Relaxed structures from a DFT study of interstitial H in amorphous In-Ga-Zn oxide (In:Ga:Zn = 3:1:1)

They can include metastable forms and reference structures, such as a clean host or a free molecule. Learned potentials proposed many of the starting structures, and made any amorphous part.

A periodic cell (Ga14HIn42O98Zn14, charge -1), relaxed in HSE06:
169
Lattice="12.9138 0 0 0 12.9138 0 0 0 12.9138" pbc="T T T"
In 4.972 7.377 0.015
O 12.607 2.653 0.092
O 3.817 12.433 0.076
H 10.805 1.235 0.161
In 4.887 10.65 0.196
Ga 4.997 0.878 0.395
Ga 9.242 1.267 0.37
In 1.763 2.33 0.51
O 3.891 2.468 0.477
O 8.791 9.516 0.611
O 1.138 5.809 0.666
O 11.71 8.318 0.657
In 0.066 12.585 0.902
Zn 2.367 9.06 0.991
O 11.334 4.961 1.094
O 8.556 5.984 1.122
O 6.006 5.07 1.224
O 1.073 10.727 1.249
Ga 2.83 5.838 1.344
O 6.341 11.647 1.42
O 6.213 8.312 1.526
O 11.303 11.204 1.602
Ga 12.074 3.24 1.734
O 3.603 7.435 1.673
Ga 12.481 9.652 1.742
O 5.974 1.476 1.783
In 12.487 6.66 1.777
O 1.831 0.539 1.9
O 3.794 10.144 1.995
O 8.825 1.064 2.131
In 5.121 3.425 2.162
O 1.017 8.289 2.191
In 7.515 10.002 2.198
O 0.885 3.063 2.428
O 3.323 4.519 2.447
Ga 7.227 0.132 2.458
O 12.055 0.719 2.525
In 7.057 6.516 2.586
In 2.697 11.733 2.586
In 9.803 4.972 2.788
In 4.667 8.572 3.133
O 8.417 11.614 3.125
In 10.296 12.585 3.133
O 10.945 3.288 3.167
O 8.306 8.36 3.395
O 11.051 6.553 3.526
O 11.933 9.276 3.49
In 0.829 1.069 3.702
O 7.995 5.037 3.685
O 0.833 6.055 3.685
Ga 1.441 7.822 3.929
In 1.987 4.127 3.985
O 6.038 9.932 4.019
O 5.409 3.266 4.137
O 5.758 7.036 4.069
O 1.113 11.632 4.087
In 10.215 8.429 4.162
O 6.631 0.55 4.261
O 3.814 12.3 4.366
O 2.528 2.058 4.535
O 3.176 7.925 4.454
Zn 4.521 1.615 4.675
O 10.844 11.163 4.725
Ga 12.611 10.504 4.835
O 9.979 0.905 4.886
Zn 6.843 4.26 5.035
In 5.833 11.727 5.004
Zn 8.155 1.394 5.139
In 12.224 5.623 5.179
In 11.258 2.542 5.253
O 0.281 3.753 5.315
O 0.702 8.8 5.305
In 7.348 8.853 5.34
O 10.485 4.542 5.565
In 4.38 6.611 5.602
O 12.878 1.167 5.726
O 3.025 4.862 5.704
In 2.343 11.544 5.844
O 9.268 8.259 5.993
O 8.079 3.129 6.134
O 7.686 10.912 6.109
Zn 1.458 2.348 6.229
In 9.708 11.827 6.282
O 5.762 5.236 6.417
O 5.093 1.862 6.552
O 5.843 8.1 6.6
O 0.169 11.11 6.552
O 0.344 6.492 6.738
O 2.864 9.804 6.743
Ga 1.651 8.365 6.878
O 4.964 11.73 6.916
O 8.279 0.474 7.116
Ga 9.519 4.309 7.124
In 4.359 3.842 7.156
Zn 1.845 5.303 7.267
O 3.061 7.146 7.276
O 2.122 12.861 7.388
In 6.978 2.14 7.642
O 2.704 2.54 7.608
O 10.667 2.769 7.617
Zn 6.8 6.594 7.624
In 4.69 9.617 7.594
O 10.843 0.022 7.668
In 0.019 0.075 7.714
O 10.358 10.373 7.817
In 3.972 0.652 7.932
O 8.26 5.332 7.948
Zn 9.479 8.692 7.946
Zn 12.326 9.967 7.998
In 7.024 11.829 7.995
O 0.667 8.573 8.425
Ga 9.77 1.295 8.487
O 10.849 5.184 8.478
O 3.267 4.874 8.714
In 12.533 6.614 8.746
O 6.297 10.102 8.744
O 5.909 0.543 8.849
O 5.731 3.379 8.771
O 0.555 4.552 8.8
Ga 11.845 3.597 8.951
Ga 3.734 6.709 9.037
O 8.042 7.858 8.98
O 0.11 1.92 9.248
O 8.386 2.292 9.195
O 10.904 7.836 9.182
O 5.589 6.509 9.28
O 12.545 11.515 9.297
O 4.154 8.667 9.412
In 2.008 3.029 9.492
In 9.339 6.292 9.588
In 10.412 11.59 9.627
O 8.353 11.891 9.614
Zn 6.461 4.863 9.821
O 3.493 1.392 10.029
In 6.339 8.564 10.093
O 10.491 0.771 10.19
O 2.323 7.026 10.221
In 5.543 1.971 10.348
In 2.444 9.111 10.537
O 2.191 11.216 10.625
Zn 9.169 3.119 10.719
O 11.133 3.515 10.733
O 8.187 4.912 10.781
Ga 0.371 11.123 10.943
O 12.538 6.275 10.985
O 10.411 10.008 11.05
In 12.143 1.477 11.248
In 11.578 8.244 11.31
O 0.468 9.311 11.322
In 7.292 11.964 11.34
Zn 2.803 12.91 11.296
O 2.135 3.689 11.489
O 5.809 3.746 11.465
In 1.54 5.7 11.526
O 10.011 6.794 11.62
O 6.232 10.238 11.604
O 6.095 0.682 11.83
O 6.709 7.326 11.802
Zn 11.235 5.095 11.987
O 12.076 12.085 11.991
O 1.188 0.788 12.075
Zn 4.037 3.975 12.057
O 3.633 9.018 12.363
O 3.632 5.79 12.525
O 8.608 2.829 12.58
O 8.812 12.484 12.604
In 7.438 4.536 12.723
In 8.555 7.67 12.779
In 10.171 10.944 12.837

A periodic cell (Ga14HIn42O98Zn14, charge -1), relaxed in r2SCAN:
169
Lattice="12.9138 0 0 0 12.9138 0 0 0 12.9138" pbc="T T T"
In 5.115 7.169 0.075
In 4.867 10.493 0.16
O 3.751 12.348 0.198
O 11.395 1.781 0.431
O 3.955 2.346 0.399
Ga 5.036 0.749 0.46
Ga 9.495 1.482 0.5
O 8.679 9.805 0.471
O 1.174 6 0.573
In 1.928 2.445 0.67
O 11.638 8.354 0.679
O 11.433 4.86 0.947
Zn 2.428 8.836 0.943
In 12.86 12.771 0.994
O 6.442 11.797 1.103
Ga 2.85 5.75 1.237
O 8.713 6.275 1.212
O 1.021 10.877 1.187
O 6.04 5.535 1.274
O 6.149 8.55 1.478
Ga 11.823 3.163 1.695
In 12.425 6.616 1.738
O 3.667 7.298 1.696
Ga 12.545 9.701 1.697
O 11.283 11.262 1.651
O 5.968 1.45 1.853
In 5.28 3.557 1.933
O 3.735 10.081 1.942
O 1.785 0.649 1.982
O 0.686 3.192 2.146
O 1.036 8.322 2.132
O 8.947 1.181 2.214
O 3.211 4.272 2.204
In 7.458 10.134 2.159
In 2.723 11.783 2.354
Ga 7.298 0.298 2.473
In 7.177 6.731 2.628
O 12.065 0.651 2.847
In 4.666 8.615 3.115
O 8.325 11.725 3.139
In 10.283 12.523 3.214
O 10.879 3.272 3.272
O 8.353 8.526 3.333
O 12.039 9.304 3.443
In 9.771 4.97 3.511
O 0.834 6.047 3.622
O 11.059 6.639 3.606
O 7.802 5.02 3.659
In 0.898 0.831 3.909
In 1.945 4.106 3.886
Ga 1.442 7.824 3.871
O 5.327 3.361 3.97
O 6.016 10.065 3.976
O 1.213 11.544 4.125
O 5.891 7.244 4.161
In 10.236 8.673 4.2
O 3.908 12.439 4.166
O 6.7 0.692 4.302
O 3.178 7.931 4.414
Zn 4.527 1.677 4.537
O 2.476 2.107 4.527
O 10.711 10.924 4.741
Ga 12.674 10.429 4.863
O 9.986 0.803 5.009
Zn 6.702 4.227 5.031
In 5.91 11.85 5.026
Zn 8.215 1.458 5.17
In 12.265 5.69 5.209
In 11.309 2.495 5.284
O 0.242 3.767 5.268
O 0.663 8.692 5.305
In 7.261 8.889 5.302
O 10.406 4.646 5.598
O 2.991 4.868 5.646
In 4.367 6.645 5.595
In 2.642 11.534 5.728
O 12.903 1.164 5.828
O 9.177 8.277 5.973
O 8.053 3.163 6.123
O 7.621 11 6.176
Zn 1.44 2.429 6.254
In 9.691 11.793 6.322
O 5.737 5.267 6.415
O 5.081 1.894 6.477
O 5.782 8.138 6.623
O 12.909 11.021 6.581
O 2.787 9.771 6.728
O 0.374 6.48 6.793
O 4.741 11.732 6.79
Ga 1.596 8.331 6.905
In 4.339 3.847 7.143
Ga 9.444 4.234 7.239
O 2.094 12.822 7.227
O 8.313 0.498 7.301
Zn 1.877 5.29 7.285
O 3.053 7.141 7.282
O 10.817 2.751 7.457
O 2.698 2.532 7.627
Zn 6.784 6.727 7.607
In 4.616 9.636 7.598
In 6.945 2.131 7.67
In 0.05 12.889 7.699
O 10.86 12.891 7.702
In 3.907 0.634 7.862
Zn 9.404 8.68 7.913
O 10.238 10.371 7.884
O 8.164 5.376 7.98
Zn 12.217 9.906 8.046
In 7.081 11.854 8.214
Ga 9.823 1.351 8.38
O 10.777 5.099 8.528
O 0.634 8.573 8.47
O 3.267 4.867 8.716
O 6.266 10.097 8.674
O 5.842 0.587 8.836
O 5.736 3.391 8.799
O 0.567 4.51 8.784
In 12.525 6.583 8.773
O 8.633 2.708 8.903
Ga 11.882 3.546 8.92
Ga 3.754 6.698 9.044
O 8.008 7.888 8.989
O 10.877 7.825 9.137
O 0.091 1.841 9.224
O 5.606 6.517 9.301
O 12.498 11.47 9.34
O 4.139 8.677 9.425
In 1.981 2.948 9.549
Zn 6.673 4.883 9.531
In 9.314 6.323 9.61
In 10.346 11.631 9.65
O 8.29 11.837 9.905
O 3.232 1.138 9.96
In 6.315 8.614 10.126
O 10.351 0.872 10.155
O 2.291 7.008 10.168
In 5.188 1.954 10.37
In 2.424 9.087 10.556
Zn 9.216 3.084 10.697
O 2.141 11.215 10.744
O 11.267 3.461 10.754
O 8.144 4.881 10.787
O 12.534 6.266 10.946
Ga 0.319 11.068 10.99
O 10.462 9.996 11.061
In 12.094 1.42 11.191
In 11.591 8.215 11.313
O 0.469 9.271 11.401
Zn 2.635 0.003 11.473
In 1.568 5.651 11.466
O 6.178 10.293 11.527
O 1.97 3.615 11.574
O 9.998 6.78 11.625
O 6.834 7.379 11.816
In 7.358 11.992 11.764
O 6.122 0.778 11.859
Zn 4.187 3.803 11.867
Zn 11.255 5.079 11.934
O 12.072 12.155 11.978
O 1.044 1.028 12.264
O 3.647 8.848 12.34
O 3.727 5.592 12.441
H 6.58 2.603 12.555
O 8.908 3.001 12.611
O 9.104 12.749 12.651
O 6.211 3.481 12.763
In 8.661 7.887 12.778
In 10.276 11.033 12.809
In 7.798 4.846 12.869

A periodic cell (Ga14HIn42O98Zn14, charge -1), relaxed in HSE06:
169
Lattice="12.9138 0 0 0 12.9138 0 0 0 12.9138" pbc="T T T"
O 6.302 3.378 0.068
In 5.112 7.181 0.088
In 4.882 10.538 0.165
O 3.756 12.367 0.157
Ga 4.973 0.811 0.44
O 11.392 1.777 0.431
O 3.916 2.407 0.439
Ga 9.498 1.465 0.485
O 8.73 9.738 0.477
In 1.892 2.424 0.628
O 1.187 5.998 0.574
O 11.681 8.319 0.676
O 11.464 4.861 0.934
Zn 2.433 8.891 0.978
In 12.868 12.727 0.983
O 6.498 11.744 1.102
Ga 2.861 5.775 1.248
O 8.672 6.261 1.168
O 1.031 10.841 1.217
O 6.019 5.545 1.268
O 6.172 8.533 1.495
O 11.285 11.233 1.629
Ga 11.823 3.167 1.685
In 12.445 6.6 1.739
O 3.665 7.336 1.685
Ga 12.537 9.674 1.709
O 5.833 1.344 1.934
O 1.775 0.614 1.963
In 5.25 3.553 1.963
O 3.771 10.119 1.955
O 0.694 3.171 2.117
In 7.5 10.105 2.143
O 8.895 1.159 2.176
O 1.037 8.311 2.154
O 3.235 4.348 2.273
In 2.714 11.773 2.403
Ga 7.259 0.248 2.454
In 7.17 6.721 2.613
O 12.061 0.608 2.819
In 4.686 8.623 3.109
O 8.348 11.702 3.118
In 10.276 12.516 3.208
O 10.892 3.271 3.272
O 8.364 8.507 3.334
O 12.018 9.297 3.458
In 9.776 4.941 3.593
O 0.832 6.04 3.626
O 11.055 6.608 3.631
O 7.82 5.046 3.667
In 0.882 0.842 3.877
In 1.955 4.105 3.896
Ga 1.454 7.809 3.881
O 5.363 3.342 3.973
O 6.032 10.065 3.984
O 1.208 11.558 4.137
O 5.898 7.25 4.155
In 10.233 8.647 4.2
O 3.891 12.405 4.198
O 6.708 0.639 4.308
O 3.195 7.929 4.397
Zn 4.551 1.663 4.53
O 2.471 2.095 4.494
O 10.724 10.941 4.748
Ga 12.671 10.433 4.861
O 9.985 0.815 4.988
Zn 6.708 4.247 5.037
In 5.896 11.829 5.048
Zn 8.209 1.453 5.152
O 0.252 3.747 5.243
In 12.277 5.656 5.203
In 11.317 2.484 5.299
O 0.681 8.695 5.3
In 7.258 8.886 5.286
O 10.422 4.611 5.633
O 2.995 4.875 5.645
In 4.367 6.662 5.592
O 12.908 1.153 5.802
In 2.618 11.554 5.753
O 9.167 8.301 5.963
O 8.05 3.155 6.116
Zn 1.469 2.39 6.232
O 7.62 11.014 6.192
In 9.679 11.784 6.315
O 5.721 5.287 6.401
O 5.071 1.9 6.479
O 5.781 8.163 6.614
O 0.024 11.017 6.577
O 2.796 9.79 6.727
O 0.343 6.451 6.786
O 4.741 11.752 6.812
Ga 1.599 8.357 6.906
In 4.34 3.864 7.143
O 2.094 12.861 7.229
O 8.316 0.507 7.319
Ga 9.434 4.201 7.292
Zn 1.875 5.302 7.281
O 3.044 7.162 7.272
O 10.856 2.735 7.461
O 2.698 2.559 7.628
Zn 6.769 6.739 7.614
In 4.618 9.652 7.594
In 6.947 2.136 7.659
In 0.043 12.883 7.682
O 10.862 12.885 7.665
In 3.916 0.66 7.873
Zn 9.395 8.681 7.913
O 10.231 10.377 7.882
O 8.167 5.397 7.982
Zn 12.212 9.915 8.038
In 7.071 11.88 8.227
Ga 9.839 1.346 8.359
O 0.592 8.543 8.435
O 10.757 5.073 8.563
O 5.758 3.414 8.741
O 3.264 4.893 8.701
In 12.489 6.57 8.75
O 6.254 10.128 8.672
O 0.561 4.511 8.782
O 5.851 0.626 8.851
O 8.677 2.75 8.851
Ga 11.895 3.535 8.929
Ga 3.744 6.718 9.036
O 7.995 7.906 9.004
O 10.853 7.802 9.129
O 0.099 1.838 9.237
O 5.59 6.543 9.287
O 12.482 11.484 9.323
O 4.131 8.708 9.417
In 1.976 2.952 9.544
Zn 6.633 4.903 9.55
In 9.288 6.33 9.609
In 10.333 11.627 9.636
O 3.245 1.153 9.939
O 8.285 11.839 9.907
O 10.364 0.855 10.123
In 6.298 8.657 10.118
O 2.331 7.034 10.21
In 5.192 2.028 10.381
In 2.454 9.103 10.601
Zn 9.228 3.121 10.667
O 2.115 11.209 10.724
O 11.279 3.446 10.756
O 8.108 4.891 10.811
O 12.542 6.273 10.928
Ga 0.295 11.053 10.963
O 10.509 10.012 11.051
In 12.086 1.406 11.186
In 11.593 8.207 11.309
O 0.465 9.262 11.365
Zn 2.637 12.909 11.425
In 1.571 5.671 11.47
O 6.177 10.336 11.524
O 1.936 3.635 11.554
O 9.994 6.791 11.604
Zn 4.176 3.832 11.847
O 6.783 7.439 11.794
In 7.342 12.032 11.754
O 6.119 0.808 11.885
Zn 11.275 5.081 11.922
O 12.083 12.149 11.979
O 1.035 1.018 12.243
O 3.662 8.897 12.364
O 3.725 5.608 12.459
O 8.948 2.986 12.577
O 9.114 12.733 12.624
H 6.632 2.509 12.706
In 8.617 7.85 12.739
In 10.267 11.018 12.8
In 7.801 4.785 12.895
